Relaxed structures from a DFT study of a Si dangling bond (backed by three N) near the interface of Si3N4 on the polar faces of GaN

They can include metastable forms and reference structures, such as a clean host or a free molecule. Learned potentials proposed many of the starting structures, and made any amorphous part.

A periodic cell (Ga75H20N146Si50, charge +1), relaxed in HSE06:
291
Lattice="11.4786 0 0 -0.4415 11.4701 0 -0.2932 -0.2245 23.9293" pbc="T T T"
H 7.253 10.289 0.023
N 10.157 1.235 0.438
N 0.028 6.636 0.532
N 9.179 4.411 0.684
N 1.684 0.436 0.849
N 6.99 1.967 0.804
N 3.834 2.717 0.835
N 0.758 3.57 0.832
N 6.127 4.982 0.764
N 2.164 8.862 0.84
N 10.538 9.64 0.794
N 4.3 11.092 0.778
N 3.053 5.78 0.872
N 8.302 7.359 0.936
N 5.263 8.081 0.903
N 7.417 10.402 1.01
Ga 8.732 2.499 1.262
Ga 9.23 10.974 1.327
Ga 0.403 1.681 1.364
Ga 5.688 3.171 1.416
Ga 10.949 4.876 1.42
Ga 4.746 6.265 1.426
Ga 1.782 7.034 1.373
Ga 10.132 7.847 1.361
Ga 0.841 10.189 1.403
Ga 6.53 0.273 1.453
Ga 3.37 0.905 1.461
Ga 2.582 4.089 1.471
Ga 7.84 5.563 1.469
Ga 3.915 9.341 1.502
Ga 6.995 8.617 1.574
N 0.353 1.745 3.336
N 8.796 2.507 3.27
N 10.965 4.836 3.336
N 10.105 7.848 3.316
N 9.218 10.941 3.301
N 6.532 0.197 3.402
N 3.473 0.95 3.406
N 5.652 3.262 3.37
N 2.568 4.003 3.408
N 7.873 5.551 3.383
N 4.813 6.318 3.389
N 1.689 7.092 3.353
N 3.909 9.366 3.417
N 0.813 10.126 3.369
N 7.001 8.614 3.472
Ga 1.681 0.455 3.993
Ga 10.091 1.239 3.997
Ga 7.01 1.997 3.963
Ga 3.899 2.736 4.032
Ga 0.801 3.511 4.001
Ga 9.21 4.269 3.987
Ga 6.1 5.03 4.026
Ga 3.021 5.808 3.988
Ga -0.053 6.603 4.022
Ga 8.35 7.336 4.025
Ga 2.121 8.864 4.028
Ga 10.529 9.65 3.984
Ga 7.454 10.43 4.015
Ga 5.227 8.085 4.065
Ga 4.343 11.16 4.061
N 7.007 1.988 5.932
N 9.215 4.275 5.935
N 3.021 5.806 5.95
N 10.528 9.648 5.94
N 1.687 0.459 5.963
N 10.092 1.225 5.957
N 3.901 2.744 5.98
N 0.808 3.512 5.955
N 6.114 5.033 5.965
N -0.067 6.583 5.965
N 8.343 7.344 5.962
N 5.226 8.096 5.996
N 2.129 8.876 5.974
N 7.454 10.415 5.963
N 4.343 11.16 6.002
Ga 6.559 0.209 6.601
Ga 3.446 0.966 6.623
Ga 0.38 1.733 6.625
Ga 8.762 2.493 6.587
Ga 5.673 3.244 6.594
Ga 2.576 4.024 6.601
Ga 10.979 4.789 6.594
Ga 7.884 5.553 6.567
Ga 4.783 6.3 6.603
Ga 1.711 7.086 6.596
Ga 10.102 7.878 6.605
Ga 7.003 8.625 6.581
Ga 3.894 9.371 6.616
Ga 0.809 10.152 6.622
Ga 9.215 10.912 6.613
N 8.759 2.497 8.54
N 5.668 3.236 8.545
N 10.992 4.79 8.546
N 7.881 5.564 8.505
N 4.789 6.288 8.549
N 1.717 7.088 8.538
N 6.997 8.626 8.524
N 6.549 0.193 8.563
N 3.447 0.965 8.579
N 0.39 1.728 8.598
N 2.578 4.019 8.559
N 10.109 7.903 8.554
N 3.893 9.355 8.555
N 0.818 10.149 8.594
N 9.215 10.909 8.573
Ga 9.205 4.299 9.129
Ga -0.054 6.601 9.139
Ga 8.335 7.354 9.122
Ga 5.235 8.081 9.142
Ga 10.088 1.228 9.193
Ga 6.994 1.977 9.187
Ga 3.898 2.75 9.212
Ga 0.835 3.514 9.238
Ga 6.129 5.016 9.155
Ga 3.014 5.8 9.198
Ga 2.135 8.858 9.22
Ga 7.444 10.396 9.187
Ga 4.321 11.14 9.175
Ga 1.709 0.443 9.282
Ga 10.547 9.679 9.28
N 8.345 7.374 11.04
N 10.067 1.242 11.136
N 9.2 4.336 11.056
N 6.144 4.981 11.108
N 3.007 5.801 11.146
N -0.059 6.634 11.061
N 5.249 8.042 11.082
N 4.282 11.088 11.114
N 6.996 1.956 11.158
N 3.899 2.755 11.17
N 0.831 3.528 11.237
N 2.147 8.831 11.181
N 7.433 10.39 11.159
N 1.724 0.428 11.27
N 10.557 9.74 11.317
Ga 10.962 4.865 11.645
Ga 6.481 0.151 11.713
Ga 8.775 2.56 11.697
Ga 7.873 5.618 11.71
Ga 4.8 6.245 11.703
Ga 10.092 7.896 11.727
Ga 7 8.584 11.704
Ga 3.933 9.276 11.743
Ga 0.355 1.713 11.845
Ga 5.671 3.214 11.767
Ga 1.677 7.049 11.812
Ga 3.5 0.962 11.854
Ga 2.608 4.051 11.914
Ga 9.132 10.999 11.852
Ga 0.93 10.103 11.999
H 3.804 1.126 13.45
H 0.209 1.524 13.391
N 6.107 -0.015 13.548
N 8.944 2.945 13.554
N 10.796 5.194 13.585
N 8.085 5.767 13.631
N 5.021 6.082 13.603
N 9.994 7.812 13.63
N 6.982 8.271 13.601
N 1.4 7.123 13.741
N 4.059 8.662 13.748
N 2.959 4.265 13.796
N 9.023 -0.004 13.943
N 5.58 3.118 13.866
H -0.012 4.532 13.998
N 1.569 9.806 13.964
H 6.551 3.362 14.088
Si 9.155 4.566 14.073
Si 8.399 7.405 14.14
H 4.269 9.598 14.123
Si -0.22 6.83 14.25
Si 5.495 7.59 14.189
Si 4.564 4.627 14.352
H 0.459 2.654 14.45
Si 2.384 8.329 14.478
H 9.32 10.969 14.484
Si 5.586 1.318 14.559
Si 6.958 11.174 14.62
Si 8.831 1.709 14.712
N 0.563 3.391 15.152
N 7.248 1.365 15.281
Si 2.186 3.899 15.259
Si 0.898 10.588 15.253
N 1.518 0.796 15.507
N 9.213 4.325 15.743
N 10.675 10.635 15.685
N 3.367 2.728 15.846
N 4.651 0.449 15.9
N 10.1 1.834 15.911
N 5.698 7.624 15.908
N 8.468 7.847 15.857
N 6.59 10.166 15.931
N -0.387 6.784 16.01
N 4.719 4.81 16.089
Si 10.621 3.455 16.153
N 2.805 8.033 16.177
Si -0.101 0.797 16.275
Si 3.018 1.166 16.275
H 9.059 5.116 16.349
N 1.968 5.249 16.393
Si 7.032 8.579 16.423
Si 9.818 7.6 16.872
Si 4.379 7.92 16.896
N 1.294 10.027 16.9
Si 5.266 10.858 16.906
H 6.4 2.02 17.048
Si 4.533 3.319 16.977
Si 0.517 5.754 17.128
Si 3.464 5.379 17.195
Si -0.354 10.197 17.302
N 4.254 9.565 17.526
N 11.084 4.22 17.595
Si 2.518 9.162 17.592
N 5.688 2.333 17.713
N 2.585 1.349 17.922
N 10.311 8.905 17.939
N -0.147 0.309 18.006
N 9.408 6.437 18.076
N 4.091 6.681 18.099
N 6.84 0.103 18.168
N 3.503 3.992 18.201
N 7.083 8.728 18.153
H 2.044 0.607 18.338
H 8.768 2.154 18.619
N 0.638 6.754 18.564
Si 2.664 2.723 18.929
Si 7.364 10.35 18.868
Si 10.137 3.866 19.03
Si 5.898 1.261 19.141
N 9.657 2.212 19.107
Si 8.176 6.04 19.074
N 2.114 8.848 19.333
Si 10.365 0.68 19.418
N 8.357 4.431 19.362
Si 10.647 6.533 19.387
N 8.969 10.667 19.489
Si 10.096 9.3 19.63
Si 6.458 8.151 19.71
Si 4.276 6.268 19.82
N 4.964 -0.068 19.947
Si 1.632 7.268 19.932
N 1.281 3.03 19.953
N 3.79 2.292 20.127
N 10.943 4.984 20.065
N 5.427 4.896 20.169
N 2.571 5.853 20.271
N 7.436 6.88 20.3
N 9.857 7.759 20.296
N 4.873 7.925 20.274
N 6.631 9.758 20.31
N 6.382 2.473 20.351
N 2.125 0.314 20.499
Si 7.077 4.031 20.454
Si 1.142 4.652 20.622
N -0.04 9.871 20.591
Si 1.711 10.062 20.574
Si 3.759 0.729 20.8
Si 4.874 3.358 20.754
Si 4.759 9.752 20.803
N 10.979 0.932 21.132
Si 1.121 1.598 21.051
H -0.398 10.684 21.108
N 0.674 7.344 21.507
Si 8.714 7.402 21.53
H 0.155 8.222 21.474
N 3.128 9.89 21.669
Si 7.243 10.12 21.911
N 8.355 0.295 22.144
N 7.358 4.301 22.172
N 0.769 4.828 22.318
N 8.2 8.776 22.32
N 4.509 3.633 22.409
N 9.54 6.031 22.356
N 5.519 10.155 22.39
H 7.56 0.835 22.505
N 4.065 0.938 22.471
Si 9.8 1.259 22.513
N 1.669 2.305 22.527
N 10.117 3.037 22.515
H 5.486 6.11 22.555
Si -0.164 6.232 22.652
Si 8.962 4.388 22.848
Si 3.42 2.403 23.048
Si 0.374 3.35 23.045
Si 5.775 4.716 22.951
Si 4.044 10.833 22.965
H 10.187 9.408 23.705
H 5.008 7.908 23.815
H 1.931 8.645 23.751
H 7.946 7.279 23.859

A periodic cell (Ga75H20N146Si50, net moment 1 μB), relaxed in HSE06:
291
Lattice="11.4786 0 0 -0.4415 11.4701 0 -0.2932 -0.2245 23.9293" pbc="T T T"
H 7.252 10.297 0.023
N 10.162 1.233 0.443
N 0.033 6.631 0.541
N 9.185 4.407 0.683
N 6.995 1.966 0.816
N 3.84 2.715 0.836
N 0.764 3.568 0.832
N 6.133 4.982 0.762
N 2.168 8.859 0.838
N 10.54 9.637 0.792
N 4.306 11.089 0.775
N 1.687 0.433 0.859
N 3.057 5.778 0.884
N 8.307 7.358 0.931
N 5.267 8.08 0.901
N 7.419 10.403 1.011
Ga 8.74 2.5 1.252
Ga 9.233 10.973 1.32
Ga 6.531 0.271 1.448
Ga 0.404 1.682 1.359
Ga 5.692 3.174 1.409
Ga 10.953 4.876 1.414
Ga 4.755 6.262 1.418
Ga 1.783 7.031 1.369
Ga 10.137 7.841 1.353
Ga 0.842 10.184 1.395
Ga 3.378 0.902 1.453
Ga 2.584 4.084 1.466
Ga 7.847 5.562 1.458
Ga 3.918 9.339 1.495
Ga 7.001 8.616 1.564
N 0.355 1.743 3.337
N 8.799 2.506 3.271
N 10.968 4.833 3.336
N 10.107 7.847 3.315
N 9.221 10.939 3.3
N 6.534 0.195 3.402
N 3.477 0.948 3.405
N 5.654 3.262 3.37
N 2.57 4.001 3.408
N 7.876 5.55 3.379
N 4.817 6.317 3.388
N 1.692 7.091 3.355
N 3.911 9.365 3.414
N 0.815 10.123 3.368
N 7.004 8.613 3.467
Ga 1.683 0.453 3.985
Ga 10.092 1.238 3.993
Ga 7.013 1.997 3.956
Ga 3.902 2.734 4.028
Ga 0.803 3.51 3.998
Ga 9.212 4.269 3.982
Ga 6.104 5.03 4.021
Ga 3.025 5.806 3.981
Ga -0.051 6.601 4.018
Ga 8.352 7.334 4.019
Ga 2.123 8.862 4.024
Ga 10.531 9.647 3.979
Ga 7.457 10.428 4.009
Ga 5.23 8.084 4.06
Ga 4.345 11.158 4.057
N 7.008 1.987 5.93
N 9.215 4.275 5.934
N 3.022 5.805 5.947
N 10.528 9.647 5.939
N 1.688 0.457 5.96
N 10.093 1.223 5.957
N 3.902 2.742 5.979
N 0.809 3.511 5.954
N 6.116 5.032 5.963
N -0.066 6.582 5.964
N 8.343 7.343 5.96
N 5.227 8.095 5.994
N 2.131 8.874 5.972
N 7.454 10.414 5.961
N 4.343 11.159 6.001
Ga 6.56 0.209 6.599
Ga 3.446 0.965 6.622
Ga 0.38 1.731 6.622
Ga 8.763 2.492 6.585
Ga 5.674 3.243 6.592
Ga 2.577 4.023 6.599
Ga 10.98 4.788 6.592
Ga 7.885 5.552 6.565
Ga 4.784 6.298 6.6
Ga 1.713 7.084 6.594
Ga 10.103 7.877 6.603
Ga 7.004 8.624 6.579
Ga 3.895 9.37 6.614
Ga 0.809 10.151 6.62
Ga 9.216 10.911 6.611
N 8.758 2.496 8.538
N 5.667 3.236 8.543
N 10.992 4.79 8.544
N 7.88 5.564 8.503
N 4.788 6.287 8.547
N 1.717 7.087 8.537
N 6.997 8.626 8.523
N 6.548 0.193 8.562
N 3.446 0.965 8.577
N 0.389 1.727 8.595
N 2.578 4.018 8.558
N 10.109 7.903 8.552
N 3.892 9.355 8.553
N 0.816 10.147 8.591
N 9.214 10.908 8.572
Ga 9.205 4.299 9.129
Ga -0.054 6.6 9.14
Ga 8.334 7.353 9.122
Ga 5.234 8.08 9.142
Ga 10.086 1.227 9.193
Ga 6.993 1.978 9.188
Ga 3.897 2.749 9.215
Ga 0.834 3.514 9.24
Ga 6.128 5.015 9.158
Ga 3.013 5.799 9.2
Ga 2.133 8.858 9.222
Ga 7.443 10.396 9.19
Ga 4.32 11.14 9.178
Ga 1.707 0.441 9.28
Ga 10.546 9.678 9.284
N 8.344 7.374 11.037
N 10.063 1.241 11.134
N 9.199 4.337 11.053
N 6.142 4.98 11.109
N 3.005 5.801 11.146
N -0.06 6.632 11.06
N 5.246 8.042 11.079
N 4.28 11.088 11.114
N 6.993 1.959 11.156
N 3.896 2.755 11.171
N 0.829 3.527 11.236
N 2.145 8.83 11.18
N 7.429 10.392 11.16
N 1.717 0.424 11.261
N 10.553 9.739 11.318
Ga 6.476 0.155 11.719
Ga 8.774 2.562 11.698
Ga 10.961 4.865 11.653
Ga 7.872 5.619 11.715
Ga 4.798 6.246 11.708
Ga 10.09 7.893 11.733
Ga 6.998 8.582 11.706
Ga 3.931 9.277 11.749
Ga 0.353 1.711 11.844
Ga 5.666 3.214 11.775
Ga 1.674 7.05 11.818
Ga 3.49 0.959 11.859
Ga 2.605 4.051 11.923
Ga 9.127 10.999 11.863
Ga 0.929 10.102 12.007
H 3.743 1.11 13.444
H 0.209 1.522 13.388
N 8.946 2.946 13.55
N 6.109 0.007 13.553
N 10.797 5.193 13.587
N 8.085 5.768 13.63
N 5.016 6.087 13.603
N 9.993 7.809 13.629
N 6.98 8.268 13.595
N 1.396 7.127 13.741
N 4.056 8.668 13.743
N 2.949 4.272 13.802
N 9.026 -0.005 13.94
N 5.576 3.123 13.873
H -0.015 4.53 14.009
N 1.566 9.81 13.961
H 6.545 3.377 14.092
Si 9.155 4.567 14.078
Si 8.398 7.408 14.149
H 4.265 9.601 14.127
Si 5.494 7.596 14.195
Si -0.222 6.83 14.265
Si 4.552 4.637 14.361
H 0.457 2.653 14.465
Si 2.381 8.333 14.482
H 9.323 10.972 14.488
Si 5.608 1.332 14.586
Si 6.961 11.176 14.625
Si 8.841 1.713 14.714
N 0.557 3.395 15.159
N 7.262 1.37 15.289
Si 2.178 3.907 15.274
Si 0.9 10.594 15.256
N 1.527 0.8 15.511
N 9.206 4.319 15.743
N 10.677 10.645 15.679
N 3.369 2.737 15.849
N 4.661 0.462 15.905
N 10.106 1.834 15.907
N 5.694 7.638 15.906
N 8.467 7.852 15.855
N 6.589 10.168 15.927
N -0.393 6.782 16.014
N 4.701 4.826 16.091
Si 10.616 3.457 16.17
N 2.805 8.037 16.172
Si -0.094 0.802 16.282
Si 3.026 1.175 16.282
H 9.038 5.102 16.359
N 1.948 5.25 16.407
Si 7.036 8.579 16.437
Si 9.804 7.581 16.896
Si 4.378 7.922 16.901
N 1.29 10.024 16.896
Si 5.274 10.861 16.918
Si 4.534 3.336 16.985
H 6.411 2.043 17.064
Si 3.444 5.389 17.205
Si 0.49 5.748 17.155
Si -0.361 10.197 17.299
N 4.247 9.572 17.523
N 11.065 4.213 17.611
Si 2.513 9.159 17.597
N 5.687 2.347 17.718
N 2.594 1.353 17.927
N 10.303 8.912 17.936
N -0.143 0.314 18.003
N 9.392 6.433 18.088
N 4.063 6.694 18.1
N 6.846 0.115 18.174
N 3.501 3.999 18.206
N 7.086 8.762 18.151
H 2.052 0.611 18.34
N 0.597 6.743 18.588
H 8.735 2.141 18.674
Si 7.912 6.01 18.804
Si 2.676 2.726 18.941
Si 7.369 10.356 18.878
Si 10.057 3.891 19.044
N 9.646 2.209 19.117
Si 5.904 1.273 19.151
N 8.346 4.435 19.33
N 2.11 8.842 19.331
Si 10.365 0.686 19.418
Si 10.56 6.511 19.376
N 8.979 10.672 19.496
Si 10.11 9.297 19.636
Si 6.503 8.114 19.713
Si 4.275 6.276 19.82
Si 1.6 7.263 19.935
N 4.982 -0.069 19.953
N 1.301 3.029 19.965
N 3.815 2.289 20.124
N 10.922 4.975 20.076
N 5.424 4.902 20.178
N 2.561 5.859 20.266
N 7.5 6.862 20.278
N 9.896 7.774 20.318
N 4.895 7.922 20.265
N 6.643 9.746 20.315
N 6.398 2.481 20.36
Si 7.104 4.051 20.435
N 2.142 0.317 20.503
Si 1.122 4.656 20.608
N -0.024 9.889 20.584
Si 1.722 10.06 20.572
Si 3.776 0.727 20.8
Si 4.895 3.361 20.757
Si 4.788 9.736 20.798
N 10.992 0.936 21.135
Si 1.134 1.6 21.05
H -0.381 10.702 21.099
N 0.696 7.36 21.549
Si 8.703 7.379 21.483
H 0.152 8.22 21.501
N 3.145 9.886 21.664
Si 7.266 10.094 21.912
N 8.37 0.282 22.147
N 7.366 4.302 22.172
N 0.773 4.827 22.318
N 8.213 8.754 22.329
N 4.52 3.629 22.415
N 9.55 6.027 22.367
N 5.535 10.146 22.397
H 7.567 0.826 22.477
N 4.075 0.934 22.475
Si 9.808 1.257 22.503
N 1.677 2.3 22.535
N 10.123 3.031 22.524
H 5.489 6.114 22.564
Si -0.164 6.233 22.645
Si 8.971 4.395 22.837
Si 5.788 4.718 22.94
Si 3.428 2.402 23.044
Si 0.381 3.35 23.04
Si 4.057 10.825 22.954
H 1.93 8.635 23.748
H 10.175 9.397 23.703
H 5.014 7.909 23.812
H 7.963 7.291 23.852

A periodic cell (Ga75H20N146Si50, charge -1), relaxed in HSE06:
291
Lattice="11.4786 0 0 -0.4415 11.4701 0 -0.2932 -0.2245 23.9293" pbc="T T T"
H 7.263 10.295 0.022
N 10.164 1.23 0.445
N 0.044 6.627 0.557
N 9.189 4.404 0.687
N 6.997 1.967 0.831
N 3.842 2.708 0.84
N 0.767 3.565 0.833
N 6.137 4.981 0.765
N 2.172 8.855 0.839
N 10.542 9.632 0.795
N 4.311 11.082 0.769
N 1.689 0.43 0.87
N 3.062 5.775 0.898
N 8.31 7.355 0.935
N 5.271 8.076 0.901
N 7.422 10.402 1.012
Ga 8.746 2.5 1.242
Ga 10.142 7.835 1.35
Ga 9.234 10.971 1.314
Ga 6.532 0.267 1.44
Ga 3.385 0.895 1.445
Ga 0.404 1.681 1.353
Ga 5.692 3.176 1.404
Ga 10.956 4.875 1.411
Ga 4.763 6.258 1.413
Ga 1.786 7.028 1.373
Ga 0.842 10.178 1.388
Ga 2.585 4.077 1.462
Ga 7.851 5.557 1.455
Ga 3.923 9.338 1.489
Ga 7.006 8.616 1.559
N 0.356 1.742 3.338
N 8.801 2.505 3.272
N 10.97 4.831 3.338
N 10.108 7.844 3.318
N 9.222 10.937 3.301
N 6.534 0.193 3.401
N 3.479 0.945 3.404
N 5.654 3.262 3.371
N 2.571 3.998 3.41
N 7.878 5.548 3.381
N 4.82 6.316 3.389
N 1.694 7.089 3.361
N 3.912 9.363 3.412
N 0.816 10.119 3.367
N 7.005 8.612 3.467
Ga 7.014 1.995 3.947
Ga 1.684 0.45 3.977
Ga 10.093 1.236 3.99
Ga 3.903 2.731 4.025
Ga 0.803 3.508 3.995
Ga 9.214 4.266 3.979
Ga 6.105 5.028 4.019
Ga 3.028 5.803 3.976
Ga -0.051 6.599 4.016
Ga 8.353 7.333 4.016
Ga 2.124 8.861 4.022
Ga 10.531 9.645 3.975
Ga 7.458 10.427 4.005
Ga 5.231 8.082 4.056
Ga 4.347 11.156 4.054
N 7.007 1.986 5.927
N 9.215 4.274 5.934
N 3.022 5.803 5.947
N 10.527 9.646 5.938
N 1.687 0.456 5.957
N 10.092 1.222 5.957
N 3.901 2.741 5.978
N 0.808 3.51 5.954
N 6.115 5.031 5.963
N -0.067 6.581 5.965
N 8.342 7.343 5.96
N 5.226 8.095 5.993
N 2.13 8.874 5.972
N 7.454 10.413 5.96
N 4.343 11.158 5.999
Ga 6.56 0.209 6.597
Ga 3.445 0.963 6.619
Ga 0.379 1.73 6.62
Ga 8.761 2.491 6.583
Ga 5.673 3.241 6.589
Ga 2.576 4.022 6.598
Ga 10.979 4.787 6.59
Ga 7.884 5.551 6.564
Ga 4.783 6.298 6.598
Ga 1.712 7.083 6.592
Ga 10.102 7.876 6.601
Ga 7.003 8.624 6.577
Ga 3.894 9.37 6.612
Ga 0.808 10.15 6.617
Ga 9.215 10.91 6.61
N 8.756 2.496 8.537
N 5.664 3.236 8.541
N 10.989 4.789 8.542
N 7.877 5.564 8.501
N 4.785 6.287 8.546
N 1.715 7.087 8.535
N 6.994 8.627 8.521
N 6.546 0.195 8.56
N 3.444 0.965 8.575
N 0.385 1.727 8.593
N 2.575 4.018 8.557
N 10.107 7.903 8.551
N 3.889 9.356 8.551
N 0.812 10.146 8.588
N 9.211 10.908 8.571
Ga 9.203 4.3 9.129
Ga -0.056 6.599 9.14
Ga 8.331 7.353 9.121
Ga 5.231 8.081 9.141
Ga 10.083 1.227 9.194
Ga 6.989 1.98 9.189
Ga 3.895 2.749 9.217
Ga 0.831 3.514 9.241
Ga 6.125 5.016 9.16
Ga 3.01 5.799 9.202
Ga 2.13 8.858 9.223
Ga 7.44 10.398 9.192
Ga 4.317 11.14 9.178
Ga 1.703 0.44 9.279
Ga 10.543 9.679 9.287
N 8.34 7.376 11.033
N 10.057 1.241 11.133
N 9.196 4.34 11.051
N 6.137 4.982 11.11
N 3 5.802 11.146
N -0.064 6.632 11.057
N 5.24 8.044 11.075
N 4.276 11.09 11.112
N 6.988 1.964 11.154
N 3.892 2.756 11.171
N 0.824 3.527 11.235
N 2.14 8.832 11.178
N 7.423 10.395 11.161
N 1.71 0.423 11.252
N 10.547 9.741 11.317
Ga 6.47 0.161 11.722
Ga 8.77 2.565 11.699
Ga 10.956 4.867 11.661
Ga 7.868 5.623 11.719
Ga 4.793 6.25 11.711
Ga 10.086 7.893 11.735
Ga 6.993 8.583 11.706
Ga 0.349 1.709 11.844
Ga 5.66 3.216 11.784
Ga 1.668 7.052 11.823
Ga 3.926 9.278 11.753
Ga 3.48 0.959 11.862
Ga 2.599 4.051 11.928
Ga 9.121 11.001 11.873
Ga 0.924 10.103 12.014
H 3.697 1.1 13.44
H 0.215 1.51 13.386
N 8.946 2.95 13.546
N 6.104 0.03 13.554
N 10.792 5.196 13.59
N 8.082 5.771 13.629
N 5.006 6.095 13.604
N 9.988 7.81 13.625
N 6.975 8.268 13.587
N 1.387 7.135 13.739
N 4.051 8.677 13.735
N 2.934 4.277 13.802
N 9.022 -0.002 13.937
N 5.566 3.132 13.878
H -0.024 4.531 14.018
N 1.557 9.817 13.958
H 6.534 3.393 14.098
Si 9.15 4.571 14.083
H 4.257 9.606 14.13
Si 8.394 7.414 14.156
Si 5.489 7.604 14.2
Si -0.23 6.835 14.277
Si 4.534 4.649 14.367
H 0.443 2.648 14.474
Si 2.375 8.339 14.483
H 9.318 10.976 14.493
Si 5.616 1.345 14.607
Si 6.955 11.183 14.628
Si 8.843 1.72 14.717
N 0.543 3.397 15.16
N 7.267 1.38 15.292
Si 2.164 3.91 15.281
Si 0.897 10.599 15.262
N 1.528 0.805 15.515
N 9.192 4.315 15.743
N 10.675 10.653 15.679
N 8.467 7.865 15.846
N 4.664 0.472 15.911
N 10.105 1.834 15.905
N 3.364 2.745 15.85
N 5.688 7.654 15.902
N 6.578 10.172 15.918
N -0.407 6.786 16.018
N 4.672 4.841 16.09
Si 10.604 3.461 16.182
N 2.803 8.047 16.16
Si -0.094 0.807 16.289
Si 3.027 1.183 16.289
H 8.99 5.078 16.377
N 1.919 5.249 16.408
Si 7.04 8.582 16.449
Si 9.781 7.572 16.918
Si 4.375 7.92 16.903
N 1.286 10.024 16.896
Si 5.281 10.863 16.932
Si 4.527 3.353 16.991
H 6.414 2.068 17.078
Si 3.411 5.396 17.209
Si 0.46 5.747 17.169
Si -0.368 10.198 17.303
N 4.243 9.575 17.52
N 11.044 4.214 17.62
Si 2.509 9.156 17.6
N 5.678 2.362 17.722
N 2.595 1.358 17.933
N 10.296 8.92 17.94
N -0.142 0.322 18.004
N 9.354 6.435 18.099
N 4.003 6.708 18.095
N 7.12 8.82 18.139
N 6.851 0.132 18.183
N 3.488 4.005 18.207
H 2.053 0.615 18.344
N 0.568 6.737 18.6
H 8.7 2.139 18.737
Si 7.74 6.041 18.704
Si 7.372 10.369 18.898
Si 2.679 2.729 18.951
Si 9.992 3.917 19.048
N 9.634 2.217 19.124
Si 5.908 1.288 19.16
N 8.312 4.446 19.297
N 2.101 8.838 19.327
Si 10.362 0.698 19.421
Si 10.505 6.507 19.372
N 8.986 10.687 19.512
Si 10.113 9.303 19.645
Si 6.546 8.024 19.65
Si 4.279 6.28 19.806
Si 1.583 7.257 19.931
N 5.001 -0.069 19.958
N 1.306 3.029 19.972
N 3.821 2.286 20.131
N 10.899 4.974 20.083
N 5.405 4.903 20.202
N 4.911 7.913 20.235
N 2.549 5.858 20.26
N 9.916 7.787 20.335
N 6.658 9.704 20.316
N 6.403 2.494 20.37
Si 7.104 4.088 20.419
N 7.538 6.847 20.364
N 2.152 0.315 20.508
Si 1.105 4.661 20.596
N -0.014 9.899 20.586
Si 1.73 10.056 20.572
Si 3.788 0.718 20.8
Si 4.903 3.357 20.77
Si 4.831 9.703 20.784
N 11 0.944 21.138
Si 1.143 1.6 21.051
H -0.368 10.711 21.1
Si 8.714 7.397 21.499
H 0.15 8.219 21.515
N 0.709 7.369 21.572
N 3.163 9.877 21.654
Si 7.29 10.083 21.903
N 8.373 0.292 22.133
N 7.369 4.307 22.177
N 0.778 4.825 22.318
H 7.558 0.849 22.4
N 4.528 3.618 22.431
N 9.567 6.035 22.396
N 8.277 8.791 22.369
N 5.553 10.132 22.4
N 4.081 0.925 22.479
Si 9.809 1.262 22.49
N 1.682 2.294 22.543
N 10.125 3.033 22.533
H 5.478 6.117 22.578
Si -0.155 6.233 22.647
Si 8.976 4.407 22.832
Si 5.794 4.72 22.934
Si 4.072 10.811 22.937
Si 3.434 2.394 23.044
Si 0.384 3.35 23.035
H 1.931 8.625 23.748
H 10.148 9.384 23.706
H 5.02 7.907 23.813
H 7.972 7.289 23.855
